Relaxed structures: InOCl on Bi2Se3

In the stack, the two sheets are strained by up to about 3% to share a cell.

The stack (Bi28Cl28In28O28Se42), relaxed in r2SCAN+rVV10:
154
Lattice="10.8631 0 0 -0.0199 18.8126 0 0 0 29.9617" pbc="T T F"
Se 0 0.003 6.984
Se 6.983 1.347 6.984
Se 3.101 2.691 6.984
Se 10.083 4.034 6.984
Se 6.202 5.378 6.984
Se 2.321 6.721 6.984
Se 9.303 8.065 6.984
Se 5.422 9.408 6.984
Se 1.541 10.752 6.983
Se 8.523 12.096 6.984
Se 4.642 13.44 6.984
Se 0.761 14.785 6.984
Se 7.743 16.128 6.984
Se 3.862 17.473 6.984
Bi 2.328 0.449 8.553
Bi 9.309 1.794 8.553
Bi 5.429 3.137 8.554
Bi 1.548 4.482 8.552
Bi 8.53 5.825 8.554
Bi 4.649 7.169 8.552
Bi 0.767 8.513 8.554
Bi 7.75 9.856 8.553
Bi 3.867 11.2 8.553
Bi -0.012 12.543 8.554
Bi 6.968 13.888 8.553
Bi 3.088 15.23 8.554
Bi 10.07 16.575 8.553
Bi 6.188 17.918 8.554
Se 4.656 0.902 10.503
Se 0.773 2.242 10.507
Se 7.755 3.587 10.504
Se 3.874 4.93 10.507
Se 10.855 6.273 10.504
Se 6.975 7.617 10.505
Se 3.093 8.959 10.502
Se 10.077 10.305 10.501
Se 6.195 11.647 10.501
Se 2.316 12.992 10.498
Se 9.297 14.337 10.502
Se 5.417 15.679 10.5
Se 1.535 17.027 10.502
Se 8.517 18.367 10.504
Bi 5.419 9.408 12.45
Bi 1.543 10.749 12.449
Bi 8.519 12.096 12.442
Bi 0.761 14.784 12.443
Bi 0 0.003 12.454
Bi 6.984 1.345 12.459
Bi 3.102 2.69 12.457
Bi 10.084 4.033 12.461
Bi 6.202 5.377 12.456
Bi 2.321 6.721 12.457
Bi 9.303 8.063 12.452
Bi 4.642 13.438 12.45
Bi 7.742 16.127 12.452
Bi 3.863 17.471 12.451
Se 2.333 0.439 14.021
Se 9.312 1.789 14.036
Se 5.431 3.134 14.03
Se 1.545 4.477 14.036
Se 8.529 5.829 14.03
Se 4.64 7.166 14.025
Se 0.767 8.52 14.027
Se 7.74 9.857 14.006
Se 3.865 11.201 14.024
Se -0.011 12.547 13.997
Se 6.965 13.879 14.017
Se 3.098 15.234 14.01
Se 10.071 16.561 14.014
Se 6.196 17.917 14.028
Cl 1.468 1.521 17.364
Cl 6.904 1.508 17.354
Cl 3.797 4.202 17.356
Cl 9.231 4.193 17.357
Cl 0.691 6.879 17.358
Cl 6.131 6.885 17.361
Cl 3.016 9.57 17.355
Cl 8.459 9.568 17.376
Cl 5.346 12.263 17.355
Cl 10.771 12.254 17.384
Cl 2.222 14.944 17.373
Cl 7.674 14.959 17.363
Cl 4.552 17.633 17.358
Cl 9.992 17.65 17.37
In 0.309 0.171 19.167
In 5.741 0.169 19.161
In 2.634 2.857 19.163
In 8.066 2.855 19.161
In 4.959 5.543 19.162
In 10.391 5.543 19.163
In 1.852 8.23 19.162
In 7.285 8.229 19.168
In 4.177 10.918 19.161
In 9.609 10.917 19.175
In 1.071 13.606 19.174
In 6.503 13.606 19.164
In 3.395 16.294 19.166
In 8.828 16.295 19.168
O 4.188 1.514 19.781
O 9.619 1.515 19.785
O 1.082 4.201 19.784
O 6.513 4.201 19.782
O 3.407 6.889 19.782
O 8.839 6.888 19.784
O 0.302 9.575 19.785
O 5.731 9.577 19.781
O 2.626 12.263 19.784
O 8.055 12.265 19.784
O 4.95 14.951 19.781
O 10.381 14.952 19.785
O 1.843 17.639 19.784
O 7.274 17.64 19.783
O 1.473 1.514 20.531
O 6.904 1.514 20.527
O 3.798 4.201 20.528
O 9.229 4.201 20.528
O 0.692 6.889 20.528
O 6.122 6.888 20.53
O 3.017 9.576 20.527
O 8.447 9.575 20.535
O 5.34 12.263 20.528
O 10.773 12.264 20.537
O 2.236 14.952 20.534
O 7.665 14.951 20.53
O 4.56 17.64 20.529
O 9.99 17.638 20.532
In 3.025 0.168 21.147
In 8.457 0.169 21.147
In 5.35 2.855 21.146
In 10.781 2.856 21.147
In 2.243 5.543 21.147
In 7.676 5.542 21.147
In 4.568 8.231 21.147
In 10.001 8.229 21.148
In 1.463 10.917 21.148
In 6.893 10.918 21.147
In 3.788 13.605 21.148
In 9.218 13.606 21.148
In 0.68 16.293 21.148
In 6.112 16.293 21.147
Cl 4.187 1.511 22.947
Cl 9.619 1.511 22.948
Cl 1.081 4.199 22.947
Cl 6.512 4.199 22.947
Cl 3.406 6.886 22.947
Cl 8.837 6.886 22.947
Cl 0.299 9.573 22.948
Cl 5.73 9.573 22.947
Cl 2.624 12.261 22.948
Cl 8.055 12.261 22.948
Cl 4.949 14.949 22.947
Cl 10.381 14.949 22.948
Cl 1.843 17.636 22.948
Cl 7.274 17.636 22.947
